Relaxed structures from a DFT study of interstitial H in amorphous In-Zn oxide (In:Zn = 1:1)

They can include metastable forms and reference structures, such as a clean host or a free molecule. Learned potentials proposed many of the starting structures, and made any amorphous part.

A periodic cell (HIn36O90Zn36, charge +1), relaxed in HSE06:
163
Lattice="12.8149 0 0 0 12.8149 0 0 0 12.8149" pbc="T T T"
O 1.841 2.103 0.01
O 11.114 11.917 0.334
O 1.083 11.596 0.43
O 3.066 9.359 0.503
In 9.649 10.418 0.645
In 5.212 12.744 0.585
Zn 4.818 8.742 0.73
O 6.476 1.558 0.785
O 8.805 3.621 1.183
Zn 7.597 5.12 1.289
In 4.633 5.474 1.318
O 0.691 6.35 1.296
Zn 11.785 1.992 1.359
O 3.865 3.471 1.477
O 11.566 3.905 1.474
O 8.296 6.909 1.462
In 10.416 7.13 1.545
O 5.432 10.812 1.566
Zn 12.558 12.334 1.6
In 8.37 0.924 1.669
Zn 2.072 10.471 1.738
O 5.558 7.399 1.806
O 10.7 9.091 1.893
O 8.57 11.714 1.924
In 2.312 2.04 2.116
H 4.719 10.799 2.221
O 4.133 0.895 2.336
O 0.404 1.194 2.361
O 10.2 1.451 2.515
In 5.557 2.531 2.489
O 6.191 4.571 2.516
Zn 1.636 7.265 2.715
Zn 7.05 11.028 2.813
In 12.711 4.957 2.857
Zn 7.282 7.814 2.854
O 1.134 9.097 2.947
In 9.878 3.578 2.967
O 3.385 6.22 2.971
O 10.731 5.909 3.127
O 12.057 11.495 3.206
O 1.53 3.576 3.314
Zn 12.009 9.543 3.311
O 7.217 1.548 3.385
O 2.574 11.511 3.381
Zn 4.686 7.472 3.647
Zn 10.549 12.727 3.745
O 7.59 9.455 3.775
Zn 4.041 12.695 4.077
O 11.582 3.498 4.151
Zn 0.182 2.167 4.325
O 0.887 6.127 4.295
Zn 2.418 9.735 4.347
O 5.946 11.812 4.312
O 8.549 4.441 4.412
In 2.81 4.785 4.403
O 4.204 9.121 4.361
In 6.433 4.863 4.531
O 6.424 6.955 4.46
In 0.737 12.154 4.537
O 4.653 3.67 4.573
O 1.763 1.117 4.807
Zn 9.773 6.111 4.751
O 11.852 0.583 5.089
O 11.186 9.648 5.083
O 9.166 12.214 5.068
In 7.312 0.463 5.198
In 9.172 9.854 5.185
In 5.752 9.983 5.404
O 9.2 7.664 5.725
O 1.243 10.474 5.716
O 4.338 0.835 5.817
Zn 11.291 3.603 6.059
O 7.112 2.328 6.23
Zn 5.087 2.612 6.156
O 2.786 5.683 6.291
In 0.621 5.949 6.392
O 0.29 3.885 6.497
In 8.511 3.874 6.546
O 10.241 5.21 6.471
In 7.216 7.354 6.469
Zn 12.471 9.537 6.511
O 7.532 9.749 6.492
Zn 2.47 1.071 6.562
O 6.742 5.2 6.572
In 10.659 0.282 6.76
O 10.107 2.335 7.025
O 4.573 10.665 7.008
O 12.366 7.597 7.131
O 5.416 8.062 7.194
Zn 2.581 10.498 7.223
O 6.914 12.718 7.25
Zn 3.679 7.222 7.3
Zn 4.907 12.51 7.302
In 10.338 7.04 7.581
O 9.853 11.419 7.687
Zn 0.284 2.456 7.84
O 2.463 8.649 7.817
Zn 7.929 11.204 7.834
O 2.43 12.371 7.83
O 12.411 0.659 7.873
O 2.279 2.688 7.875
O 5.144 3.019 8.077
Zn 2.597 4.644 8.094
Zn 5.642 4.938 8.189
O 8.257 6.855 8.22
Zn 5.329 9.545 8.439
O 12.741 10.193 8.373
In 6.909 1.791 8.471
O 8.271 3.704 8.61
O 1.032 5.813 8.566
O 3.98 5.874 8.75
In 0.948 7.993 9.001
O 10.185 8.672 9.015
O 4.988 0.52 9.082
In 0.742 12.207 9.057
In 9.973 2.597 9.245
In 10.873 10.58 9.245
In 3.517 1.916 9.318
O 7.203 9.991 9.306
O 8.743 0.918 9.368
O 12.015 3.084 9.438
O 10.64 5.941 9.449
Zn 8.249 8.412 9.353
Zn 12.363 5.074 9.544
In 8.417 5.444 9.853
O 6.25 5.46 10.011
O 4.627 10.173 10.194
O 1.651 1.02 10.303
O 11.663 12.156 10.409
Zn 4.755 12.128 10.466
O 1.355 10.805 10.633
O 6.676 2.231 10.651
O 3.734 3.391 10.694
In 4.459 6.571 10.706
O 0.02 7.645 10.821
O 2.642 7.699 10.775
Zn 7.695 0.442 10.939
Zn 5.591 3.837 10.901
In 10.726 7.617 10.892
O 8.557 7.258 10.96
In 0.514 2.557 11.134
O 9.392 3.863 11.073
In 2.925 9.708 11.301
In 6.547 9.992 11.293
O 0.244 4.646 11.451
O 10.772 9.657 11.592
O 6.418 12.035 11.659
Zn 10.65 0.449 11.759
O 5.669 8.062 11.826
In 12.485 10.788 11.873
Zn 2.006 0.19 12.131
In 1.292 6.462 12.115
O 3.74 12.275 12.093
O 11.618 2.102 12.206
In 7.825 2.933 12.263
In 11.012 4.302 12.344
O 8.895 1.024 12.384
O 3.396 5.646 12.402
Zn 3.162 3.55 12.469
O 6.353 4.562 12.644
O 10.789 6.341 12.556
Zn 7.549 7.595 12.566
O 7.911 9.536 12.76

A periodic cell (HIn36O90Zn36, charge +1), relaxed in r2SCAN:
163
Lattice="12.8149 0 0 0 12.8149 0 0 0 12.8149" pbc="T T T"
O 11.204 11.973 0.402
O 1.158 11.64 0.508
O 3.064 9.316 0.6
In 5.218 12.688 0.561
O 6.462 1.595 0.739
In 9.751 10.46 0.713
Zn 4.934 9.027 0.897
O 8.908 3.794 1.039
Zn 7.591 5.205 1.197
Zn 11.718 1.92 1.291
In 4.619 5.587 1.287
O 5.67 10.807 1.304
O 3.837 3.559 1.425
O 0.701 6.355 1.372
O 11.638 3.858 1.478
O 8.31 6.973 1.487
In 8.309 0.885 1.622
In 10.448 7.169 1.584
O 5.546 7.493 1.845
Zn 2.25 10.563 1.806
Zn 12.699 12.281 1.782
In 2.315 2.09 1.992
O 10.74 9.124 2.027
O 8.747 11.737 2.13
O 4.137 0.942 2.263
O 0.399 1.258 2.305
O 10.128 1.506 2.443
In 5.533 2.597 2.45
O 6.207 4.643 2.452
Zn 7.034 10.942 2.658
Zn 1.622 7.336 2.775
In 9.865 3.625 2.918
In 12.742 4.916 2.888
Zn 7.283 7.846 2.882
O 3.373 6.25 2.969
O 1.141 9.169 3.026
O 10.744 5.887 3.132
O 7.2 1.585 3.346
O 11.947 11.581 3.335
O 1.55 3.443 3.417
Zn 12.065 9.629 3.388
O 2.633 11.641 3.395
Zn 4.622 7.559 3.645
Zn 10.293 12.695 3.626
O 7.605 9.49 3.808
Zn 4.239 12.583 3.904
O 11.569 3.485 4.131
H 1.906 0.087 4.226
Zn 0.021 1.995 4.152
O 6.004 11.798 4.247
O 0.92 6.098 4.32
O 8.531 4.489 4.38
In 2.828 4.772 4.381
Zn 2.383 9.947 4.395
O 4.684 3.645 4.486
In 6.417 4.931 4.485
O 6.386 7.036 4.482
O 4.111 9.132 4.491
Zn 9.786 6.138 4.744
O 1.429 0.665 4.903
O 11.437 0.768 5.075
O 9.08 12.188 5.142
In 7.258 0.485 5.155
In 9.205 9.91 5.262
O 11.309 9.962 5.292
In 12.721 11.961 5.327
In 5.785 9.979 5.353
O 4.3 0.824 5.707
O 9.28 7.725 5.712
O 1.214 10.447 5.864
Zn 11.281 3.573 6.024
Zn 5.043 2.623 6.109
O 7.085 2.345 6.207
O 2.838 5.595 6.308
O 10.235 5.205 6.444
In 0.66 5.865 6.427
Zn 2.492 0.94 6.524
O 0.266 3.816 6.511
In 8.48 3.918 6.524
O 6.722 5.238 6.544
In 7.237 7.4 6.475
O 7.518 9.71 6.534
Zn 12.577 9.342 6.68
In 10.326 0.344 6.858
O 4.641 10.643 7.017
O 10.077 2.408 7.083
O 12.369 7.487 7.154
Zn 4.912 12.508 7.235
O 6.919 12.718 7.221
Zn 3.699 7.173 7.265
O 5.431 7.994 7.316
Zn 2.675 10.432 7.265
O 12.473 0.388 7.529
In 10.351 6.999 7.611
O 2.428 8.57 7.713
Zn 0.252 2.305 7.751
O 2.255 2.577 7.76
O 9.788 11.363 7.753
Zn 7.851 11.178 7.887
O 2.497 12.308 7.861
O 5.079 3.072 8.009
Zn 2.643 4.55 8.109
Zn 5.61 4.996 8.15
O 8.274 6.869 8.221
In 6.871 1.835 8.427
Zn 5.367 9.514 8.482
O 12.77 10.117 8.504
O 8.204 3.742 8.593
O 1.079 5.733 8.601
O 3.939 5.871 8.774
O 5.011 0.549 9.003
O 10.199 8.635 9.05
In 0.754 12.142 9.041
In 1.105 7.91 9.12
O 8.781 0.943 9.262
In 3.469 1.87 9.274
In 9.949 2.69 9.277
In 10.87 10.553 9.316
O 12.056 2.981 9.357
Zn 8.25 8.417 9.389
O 7.227 9.998 9.368
Zn 12.378 5.013 9.539
O 10.65 5.877 9.468
In 8.384 5.459 9.866
O 6.231 5.51 9.977
O 1.622 1.006 10.235
O 4.658 10.191 10.187
Zn 4.793 12.144 10.382
O 11.685 12.193 10.402
O 6.668 2.26 10.594
O 3.711 3.4 10.608
In 4.49 6.677 10.695
O 1.425 10.907 10.71
Zn 7.752 0.459 10.823
Zn 5.568 3.871 10.823
O 2.675 7.812 10.751
O 0.049 7.587 10.874
In 10.754 7.601 10.912
O 9.364 3.86 11.05
O 8.574 7.256 10.988
In 0.501 2.551 11.117
In 3.008 9.807 11.418
In 6.568 10.065 11.393
O 0.204 4.628 11.457
O 6.446 12.13 11.55
O 10.857 9.672 11.617
Zn 10.655 0.431 11.756
O 5.711 8.123 11.89
In 12.548 10.842 11.932
O 3.748 12.187 12.018
Zn 2.023 0.148 12.056
O 11.574 2.109 12.162
In 1.28 6.431 12.175
O 8.887 0.999 12.347
In 7.777 2.932 12.254
Zn 3.206 3.59 12.397
In 10.935 4.299 12.403
O 3.375 5.686 12.355
O 6.326 4.585 12.591
O 10.812 6.358 12.596
Zn 7.575 7.662 12.589
O 1.898 2.088 12.726
O 8.066 9.579 12.742

A periodic cell (HIn36O90Zn36, charge +1), relaxed in HSE06:
163
Lattice="12.8149 0 0 0 12.8149 0 0 0 12.8149" pbc="T T T"
O 11.184 11.936 0.408
O 3.107 9.381 0.531
O 1.142 11.637 0.469
In 5.211 12.7 0.553
O 6.444 1.606 0.738
In 9.804 10.386 0.821
Zn 4.957 9.034 0.854
O 8.895 3.82 1.032
Zn 7.554 5.221 1.19
Zn 11.682 1.903 1.32
In 4.584 5.598 1.295
O 5.696 10.832 1.275
O 3.812 3.581 1.423
O 11.618 3.834 1.498
O 0.672 6.287 1.47
O 8.311 6.978 1.465
In 8.28 0.886 1.62
In 10.45 7.142 1.578
O 5.529 7.49 1.83
Zn 2.242 10.563 1.754
Zn 12.693 12.269 1.751
In 2.293 2.099 1.986
O 8.748 11.751 2.123
O 4.117 0.974 2.246
O 0.391 1.241 2.297
O 10.562 9.034 2.268
In 5.517 2.613 2.433
O 10.079 1.516 2.457
O 6.18 4.652 2.452
Zn 7.031 10.965 2.662
Zn 1.606 7.299 2.84
In 9.846 3.632 2.922
In 12.71 4.861 2.942
Zn 7.291 7.855 2.871
O 3.376 6.248 2.995
O 1.139 9.145 2.996
O 10.718 5.852 3.135
O 7.154 1.579 3.334
O 11.908 11.517 3.265
O 2.646 11.633 3.348
O 1.554 3.418 3.435
Zn 12.057 9.559 3.396
Zn 4.657 7.551 3.642
Zn 10.26 12.66 3.587
O 7.587 9.506 3.803
Zn 4.222 12.617 3.889
O 11.548 3.431 4.14
H 1.884 0.036 4.229
Zn 0.001 1.931 4.159
O 5.982 11.819 4.244
O 0.914 6.051 4.339
Zn 2.428 9.936 4.325
O 8.518 4.478 4.38
In 2.83 4.757 4.374
O 4.693 3.673 4.494
In 6.423 4.942 4.484
O 6.419 7.033 4.478
O 4.141 9.109 4.512
Zn 9.779 6.16 4.754
O 1.385 0.581 4.905
In 7.242 0.499 5.15
O 11.463 0.667 5.06
O 9.044 12.203 5.099
In 9.209 9.924 5.235
In 12.684 11.826 5.232
In 5.785 10.014 5.34
O 11.329 9.967 5.317
O 4.256 0.843 5.701
O 9.282 7.757 5.72
O 1.261 10.414 5.788
Zn 11.256 3.63 6.024
Zn 5.029 2.624 6.108
O 7.074 2.356 6.213
O 2.847 5.582 6.295
In 0.679 5.846 6.438
Zn 2.444 0.929 6.513
O 0.236 3.828 6.526
In 8.461 3.932 6.524
O 10.19 5.229 6.458
O 6.742 5.277 6.54
In 7.257 7.431 6.486
O 7.507 9.725 6.502
Zn 12.72 9.252 6.662
In 10.353 0.394 6.814
O 4.628 10.627 7.019
O 10.048 2.431 7.056
O 12.334 7.431 7.071
Zn 3.726 7.184 7.225
Zn 2.651 10.411 7.249
Zn 4.851 12.508 7.229
O 6.856 12.738 7.198
O 5.46 7.975 7.363
In 10.37 7.023 7.628
O 2.327 8.507 7.616
O 9.723 11.422 7.627
O 12.395 0.497 7.657
Zn 0.225 2.356 7.796
O 2.246 2.568 7.759
Zn 7.804 11.207 7.849
O 2.494 12.299 7.849
O 5.067 3.124 8.002
Zn 2.709 4.53 8.079
Zn 5.623 5.044 8.148
O 8.323 6.952 8.241
O 12.773 10.327 8.308
In 6.84 1.856 8.411
Zn 5.415 9.533 8.485
O 8.208 3.79 8.591
O 1.098 5.648 8.604
O 3.934 5.905 8.785
O 4.979 0.602 8.982
In 0.759 12.184 9.027
In 10.905 10.64 9.058
O 8.739 0.976 9.234
In 1.387 7.675 9.209
O 10.316 8.701 9.169
In 3.437 1.89 9.283
In 9.913 2.699 9.259
O 11.999 3.002 9.401
O 7.281 10.016 9.368
O 10.682 5.929 9.479
Zn 8.356 8.466 9.462
Zn 12.37 5.004 9.576
In 8.415 5.5 9.856
O 6.252 5.547 9.982
O 1.589 1.018 10.244
O 4.717 10.264 10.182
O 11.561 12.05 10.442
Zn 4.837 12.205 10.377
O 6.672 2.29 10.578
O 3.715 3.4 10.613
O 2.902 7.956 10.633
In 4.559 6.713 10.709
O 1.377 10.894 10.676
Zn 7.749 0.51 10.825
Zn 5.57 3.89 10.793
O 0.199 7.443 10.879
O 9.344 3.874 11.044
O 8.665 7.249 11.009
In 10.866 7.587 10.968
In 0.438 2.512 11.144
In 3.036 9.908 11.372
In 6.605 10.117 11.384
O 0.165 4.559 11.499
O 6.455 12.168 11.554
Zn 10.61 0.373 11.798
O 5.781 8.166 11.88
In 12.526 10.778 11.927
O 3.751 12.255 11.994
Zn 2.005 0.163 12.069
O 11.077 9.357 12.125
O 11.535 2.06 12.184
In 7.752 2.955 12.256
In 1.177 6.272 12.309
O 8.86 1.04 12.361
Zn 3.196 3.595 12.391
In 10.869 4.248 12.442
O 3.318 5.729 12.358
O 6.29 4.584 12.589
O 10.902 6.304 12.63
Zn 7.641 7.728 12.571
O 1.876 2.104 12.729
O 8.136 9.639 12.679

A periodic cell (HIn36O90Zn36, charge +1), relaxed in r2SCAN:
163
Lattice="12.8149 0 0 0 12.8149 0 0 0 12.8149" pbc="T T T"
O 1.855 2.078 0.025
O 11.129 11.912 0.344
O 1.113 11.592 0.455
O 3.006 9.223 0.568
In 9.659 10.416 0.65
In 5.189 12.563 0.677
O 6.449 1.477 0.781
Zn 4.894 8.921 0.816
O 8.875 3.704 1.101
Zn 7.611 5.153 1.266
In 4.65 5.496 1.285
O 0.617 6.392 1.316
Zn 11.805 1.948 1.369
O 3.853 3.486 1.481
O 11.6 3.861 1.498
O 8.316 6.934 1.479
In 10.463 7.127 1.538
O 5.41 10.684 1.569
Zn 12.57 12.315 1.613
In 8.345 0.836 1.672
Zn 2.156 10.491 1.744
O 5.579 7.421 1.793
O 10.733 9.095 1.897
O 8.606 11.643 2.032
In 2.31 2.028 2.145
O 4.123 0.873 2.351
O 0.406 1.163 2.406
O 10.183 1.434 2.489
In 5.551 2.516 2.458
O 6.213 4.57 2.497
Zn 1.634 7.279 2.698
Zn 6.956 10.938 2.711
In 12.698 4.965 2.88
Zn 7.311 7.821 2.865
In 9.862 3.552 2.955
O 3.372 6.248 2.97
O 1.132 9.101 2.968
O 10.721 5.891 3.126
O 12.034 11.489 3.219
O 1.514 3.583 3.319
Zn 12.016 9.539 3.323
H 4.442 9.852 3.299
O 7.248 1.583 3.382
O 2.547 11.52 3.42
Zn 4.724 7.427 3.602
Zn 10.528 12.723 3.73
O 7.517 9.453 3.851
O 4.251 9.286 4.082
Zn 4.069 12.662 4.072
O 11.554 3.503 4.177
O 0.898 6.146 4.31
O 5.951 11.809 4.308
Zn 0.183 2.223 4.38
O 8.546 4.443 4.411
In 2.8 4.788 4.412
Zn 2.302 9.773 4.377
In 6.426 4.836 4.525
O 6.397 6.955 4.455
In 0.711 12.209 4.541
O 4.637 3.651 4.555
Zn 9.778 6.102 4.745
O 1.76 1.169 4.828
O 11.825 0.623 5.073
O 11.216 9.639 5.099
O 9.182 12.214 5.094
In 7.311 0.464 5.186
In 9.201 9.882 5.208
In 5.868 10.006 5.448
O 9.206 7.66 5.702
O 4.341 0.829 5.811
O 1.221 10.515 5.765
Zn 11.294 3.596 6.089
O 7.089 2.33 6.223
Zn 5.061 2.616 6.155
O 2.806 5.689 6.306
In 0.627 5.96 6.418
O 0.312 3.874 6.466
In 8.51 3.867 6.545
O 10.244 5.208 6.475
In 7.228 7.345 6.46
Zn 2.477 1.084 6.571
O 6.726 5.202 6.573
Zn 12.457 9.543 6.556
O 7.613 9.742 6.571
In 10.659 0.274 6.765
O 4.557 10.678 6.948
O 10.104 2.333 7.042
O 5.383 8.162 7.007
O 12.37 7.61 7.158
O 6.915 12.698 7.246
Zn 3.69 7.23 7.275
Zn 2.576 10.526 7.252
Zn 4.903 12.515 7.303
In 10.339 7.04 7.583
O 9.877 11.399 7.704
Zn 0.294 2.46 7.83
O 2.471 8.659 7.761
O 12.441 0.655 7.851
O 2.279 2.706 7.88
Zn 7.955 11.226 7.892
O 2.464 12.395 7.856
O 5.122 3.022 8.074
Zn 2.619 4.653 8.126
Zn 5.643 4.929 8.195
O 8.235 6.845 8.224
Zn 5.295 9.557 8.412
O 12.749 10.178 8.405
In 6.9 1.786 8.474
O 8.244 3.683 8.61
O 1.048 5.814 8.595
O 4.004 5.922 8.733
In 0.994 8.031 9.049
O 10.156 8.662 9.012
O 5.007 0.509 9.086
In 0.748 12.206 9.079
In 3.512 1.901 9.324
In 9.974 2.581 9.264
O 7.175 9.988 9.296
In 10.867 10.566 9.299
O 8.736 0.883 9.369
O 12.034 3.08 9.43
Zn 8.219 8.41 9.352
O 10.629 5.918 9.45
Zn 12.369 5.079 9.573
In 8.409 5.424 9.866
O 6.241 5.457 10.016
O 4.615 10.165 10.154
O 1.675 1.006 10.325
O 11.691 12.175 10.425
Zn 4.749 12.129 10.476
O 1.365 10.772 10.63
O 6.645 2.224 10.655
O 3.705 3.416 10.683
In 4.453 6.611 10.717
O 2.627 7.74 10.743
O 0 7.659 10.849
Zn 7.684 0.412 10.93
Zn 5.57 3.842 10.903
In 10.704 7.606 10.89
O 8.527 7.256 10.964
In 0.522 2.562 11.145
O 9.368 3.817 11.061
In 6.535 9.984 11.303
In 2.964 9.747 11.387
O 0.228 4.649 11.475
O 10.762 9.675 11.558
O 6.404 12.032 11.651
Zn 10.651 0.436 11.756
O 5.657 8.072 11.859
In 12.511 10.77 11.891
In 1.28 6.478 12.132
O 3.71 12.104 12.104
Zn 2.037 0.184 12.151
O 11.614 2.083 12.218
In 7.791 2.891 12.285
O 8.89 0.979 12.389
In 10.954 4.259 12.388
O 3.365 5.653 12.396
Zn 3.16 3.546 12.473
O 10.751 6.311 12.541
Zn 7.532 7.595 12.585
O 6.324 4.557 12.654
O 7.938 9.526 12.752

A periodic cell (HIn36O90Zn36, charge +1), relaxed in HSE06:
163
Lattice="12.8149 0 0 0 12.8149 0 0 0 12.8149" pbc="T T T"
O 1.854 2.092 0.012
O 11.128 11.911 0.346
O 3.019 9.257 0.53
O 1.104 11.612 0.45
In 9.66 10.429 0.653
In 5.199 12.552 0.669
O 6.441 1.443 0.778
Zn 4.895 8.93 0.811
O 8.746 3.588 1.217
Zn 7.576 5.113 1.303
In 4.62 5.497 1.311
O 0.676 6.327 1.292
Zn 11.759 1.981 1.365
O 3.85 3.487 1.476
O 11.523 3.897 1.484
O 8.284 6.903 1.468
In 10.407 7.122 1.541
O 5.436 10.693 1.557
Zn 12.574 12.328 1.622
In 8.339 0.867 1.679
Zn 2.146 10.492 1.723
O 5.547 7.419 1.797
O 10.7 9.084 1.888
O 8.588 11.667 2
In 2.303 2.044 2.123
O 4.103 0.893 2.35
O 0.389 1.204 2.371
In 5.555 2.504 2.414
O 10.176 1.425 2.514
O 6.157 4.562 2.523
Zn 1.615 7.254 2.695
Zn 6.963 10.948 2.728
In 12.684 4.952 2.863
Zn 7.282 7.807 2.861
O 1.121 9.082 2.945
In 9.845 3.537 2.977
O 3.367 6.243 2.993
O 10.731 5.922 3.131
O 12.049 11.491 3.223
O 1.512 3.58 3.313
Zn 11.997 9.54 3.308
H 4.449 9.849 3.326
O 7.205 1.556 3.386
O 2.54 11.508 3.413
Zn 4.721 7.422 3.618
O 7.519 9.441 3.842
Zn 10.52 12.708 3.752
O 4.256 9.282 4.1
Zn 4.059 12.674 4.064
O 11.553 3.497 4.16
Zn 0.16 2.177 4.325
O 0.876 6.122 4.299
Zn 2.289 9.762 4.344
O 5.946 11.801 4.328
O 8.536 4.433 4.419
In 2.786 4.784 4.414
In 6.415 4.824 4.54
O 6.397 6.933 4.458
O 4.618 3.692 4.616
In 0.705 12.179 4.565
Zn 9.773 6.093 4.75
O 1.73 1.135 4.833
O 11.818 0.591 5.091
O 11.192 9.639 5.091
O 9.162 12.202 5.102
In 7.308 0.458 5.194
In 9.185 9.863 5.19
In 5.865 10.012 5.461
O 9.194 7.654 5.709
O 4.326 0.832 5.817
O 1.22 10.487 5.753
Zn 11.289 3.605 6.073
O 7.105 2.324 6.234
Zn 5.071 2.606 6.165
O 2.784 5.71 6.293
In 0.622 5.96 6.404
O 0.286 3.899 6.503
O 10.226 5.206 6.477
In 7.229 7.331 6.46
Zn 12.449 9.527 6.547
Zn 2.466 1.077 6.571
In 8.507 3.866 6.556
O 6.739 5.2 6.577
O 7.615 9.755 6.556
In 10.671 0.288 6.79
O 10.109 2.338 7.047
O 5.398 8.162 6.997
O 4.562 10.675 6.958
O 12.359 7.591 7.143
Zn 3.698 7.234 7.285
Zn 2.571 10.513 7.25
Zn 4.897 12.518 7.306
O 6.91 12.707 7.255
In 10.333 7.032 7.585
O 9.888 11.441 7.749
Zn 0.297 2.473 7.848
O 2.469 8.65 7.778
O 2.444 12.377 7.846
O 12.451 0.664 7.861
O 2.292 2.711 7.879
Zn 7.968 11.232 7.878
O 5.15 3.019 8.087
Zn 2.624 4.671 8.105
Zn 5.663 4.925 8.212
O 8.24 6.853 8.223
Zn 5.323 9.565 8.409
O 12.754 10.184 8.397
In 6.908 1.783 8.48
O 8.264 3.707 8.621
O 1.054 5.82 8.579
O 4.022 5.923 8.736
In 0.997 8.001 9.033
O 10.182 8.663 9.007
O 4.985 0.519 9.09
In 0.752 12.211 9.077
In 3.523 1.925 9.321
In 9.971 2.605 9.263
O 7.183 9.977 9.294
In 10.894 10.562 9.299
O 8.739 0.923 9.379
O 12.02 3.085 9.446
Zn 8.252 8.415 9.353
O 10.638 5.927 9.45
Zn 12.379 5.084 9.553
In 8.42 5.44 9.868
O 6.252 5.466 10.035
O 4.62 10.16 10.161
O 1.677 1.021 10.312
O 11.697 12.179 10.424
Zn 4.757 12.123 10.476
O 1.371 10.787 10.637
O 6.677 2.236 10.659
O 3.727 3.414 10.685
In 4.47 6.608 10.721
O 0.021 7.609 10.82
O 2.644 7.723 10.75
Zn 7.685 0.434 10.95
Zn 5.589 3.838 10.917
In 10.729 7.615 10.887
O 8.561 7.253 10.96
In 0.521 2.547 11.138
O 9.392 3.854 11.094
In 6.548 9.986 11.293
In 2.959 9.731 11.352
O 0.256 4.638 11.46
O 10.811 9.675 11.543
O 6.415 12.018 11.634
Zn 10.657 0.446 11.767
O 5.672 8.084 11.849
In 12.517 10.804 11.888
Zn 2.049 0.193 12.141
In 1.307 6.47 12.119
O 3.728 12.15 12.106
O 11.623 2.101 12.212
In 7.824 2.906 12.278
In 11.034 4.304 12.337
O 8.896 0.997 12.398
O 3.392 5.658 12.394
Zn 3.165 3.55 12.466
O 10.779 6.339 12.552
Zn 7.545 7.601 12.565
O 6.337 4.53 12.665
O 7.978 9.529 12.706

A periodic cell (HIn36O90Zn36, charge -1), relaxed in r2SCAN:
163
Lattice="12.8149 0 0 0 12.8149 0 0 0 12.8149" pbc="T T T"
O 1.854 2.083 0.043
O 7.882 9.566 0.04
O 2.534 8.719 0.248
O 11.208 11.891 0.345
O 1.193 11.517 0.454
Zn 4.461 8.527 0.654
In 9.695 10.413 0.675
O 6.542 1.649 0.777
In 5.353 12.402 0.918
O 8.965 3.833 1.052
Zn 7.614 5.184 1.261
In 4.664 5.451 1.298
Zn 11.78 1.909 1.369
O 0.585 6.404 1.354
O 3.857 3.487 1.479
O 11.641 3.832 1.503
O 8.285 6.976 1.501
In 10.436 7.119 1.556
O 4.298 10.276 1.629
Zn 12.675 12.268 1.618
In 8.309 0.798 1.676
Zn 2.235 10.354 1.68
O 5.51 7.389 1.775
O 10.768 9.076 1.897
In 2.319 2.021 2.159
O 8.868 11.667 2.193
O 0.407 1.156 2.402
O 4.126 0.933 2.453
O 10.148 1.459 2.469
In 5.574 2.509 2.473
O 6.245 4.557 2.503
H 4.479 10.085 2.571
Zn 1.624 7.278 2.736
Zn 7.022 11.166 2.719
Zn 7.21 7.897 2.823
In 9.855 3.555 2.945
In 12.698 4.957 2.874
O 3.357 6.21 2.964
O 1.18 9.116 2.966
O 10.697 5.867 3.13
O 12.035 11.467 3.195
O 1.508 3.577 3.325
Zn 12.058 9.531 3.325
O 7.265 1.577 3.423
O 2.49 11.58 3.487
Zn 4.641 7.474 3.632
Zn 10.453 12.626 3.645
O 7.471 9.557 3.729
Zn 4.002 12.681 4.128
O 11.541 3.503 4.18
Zn 0.123 2.184 4.35
O 0.862 6.15 4.313
O 4.185 9.161 4.303
O 5.912 11.846 4.312
O 8.54 4.439 4.419
In 2.794 4.774 4.415
Zn 2.391 9.796 4.393
In 6.422 4.887 4.519
O 6.389 6.999 4.451
O 4.65 3.678 4.589
In 0.685 12.196 4.552
Zn 9.748 6.106 4.746
O 1.687 1.192 4.893
O 11.747 0.581 5.018
O 11.169 9.627 5.075
In 9.14 9.876 5.142
O 9.136 12.194 5.117
In 7.28 0.464 5.225
In 5.75 10.006 5.372
O 9.171 7.668 5.695
O 1.176 10.493 5.752
O 4.315 0.829 5.874
Zn 11.284 3.59 6.086
Zn 5.062 2.609 6.165
O 7.088 2.321 6.269
O 2.761 5.676 6.301
In 0.588 5.954 6.402
O 0.295 3.87 6.487
In 8.506 3.867 6.546
O 10.247 5.218 6.475
In 7.192 7.373 6.481
Zn 12.422 9.555 6.535
O 7.517 9.727 6.493
Zn 2.447 1.08 6.604
O 6.735 5.208 6.567
In 10.618 0.256 6.729
O 10.097 2.328 7.035
O 4.549 10.652 6.993
O 12.334 7.616 7.14
O 5.388 8.05 7.244
Zn 2.555 10.495 7.209
Zn 3.657 7.205 7.303
O 6.88 12.684 7.281
Zn 4.856 12.492 7.373
In 10.32 7.043 7.589
O 2.409 8.629 7.705
O 9.837 11.384 7.703
O 12.407 0.637 7.831
Zn 0.263 2.444 7.833
O 2.443 12.363 7.847
O 2.25 2.685 7.921
Zn 7.913 11.178 7.853
O 5.122 2.989 8.092
Zn 2.559 4.625 8.096
Zn 5.645 4.897 8.168
O 8.248 6.84 8.231
O 12.722 10.173 8.402
In 6.902 1.765 8.494
Zn 5.297 9.56 8.454
O 8.264 3.697 8.611
O 0.992 5.803 8.569
O 3.981 5.808 8.696
In 0.932 7.989 8.989
O 10.151 8.665 9.032
In 0.74 12.217 9.075
O 4.984 0.491 9.151
In 9.981 2.581 9.268
O 7.178 9.969 9.307
In 10.849 10.58 9.296
O 8.762 0.883 9.359
In 3.517 1.915 9.358
O 12.037 3.07 9.442
Zn 8.214 8.394 9.371
O 10.647 5.947 9.476
Zn 12.372 5.067 9.631
In 8.42 5.425 9.884
O 6.252 5.427 9.987
O 4.614 10.227 10.195
O 1.686 1.005 10.356
O 11.709 12.153 10.428
O 2.652 7.637 10.497
O 1.401 10.834 10.621
Zn 4.781 12.207 10.64
O 6.703 2.225 10.656
O 3.743 3.427 10.721
In 4.453 6.506 10.655
Zn 7.737 0.403 10.935
Zn 5.615 3.815 10.935
In 10.718 7.625 10.911
O 0.031 7.795 10.891
O 8.508 7.27 10.996
O 9.39 3.823 11.062
In 0.535 2.58 11.178
In 2.908 9.6 11.195
In 6.526 9.971 11.319
O 0.238 4.68 11.501
O 10.737 9.688 11.583
O 6.494 12.006 11.666
Zn 10.689 0.411 11.774
O 5.591 8.053 11.83
In 12.551 10.726 11.889
Zn 2.118 0.171 12.186
O 11.618 2.077 12.219
In 1.375 6.71 12.23
In 7.833 2.897 12.32
O 3.844 12.227 12.293
O 8.93 0.954 12.402
In 10.975 4.276 12.413
O 3.372 5.696 12.402
Zn 3.13 3.572 12.487
O 10.739 6.33 12.549
O 6.33 4.635 12.645
Zn 7.491 7.622 12.61
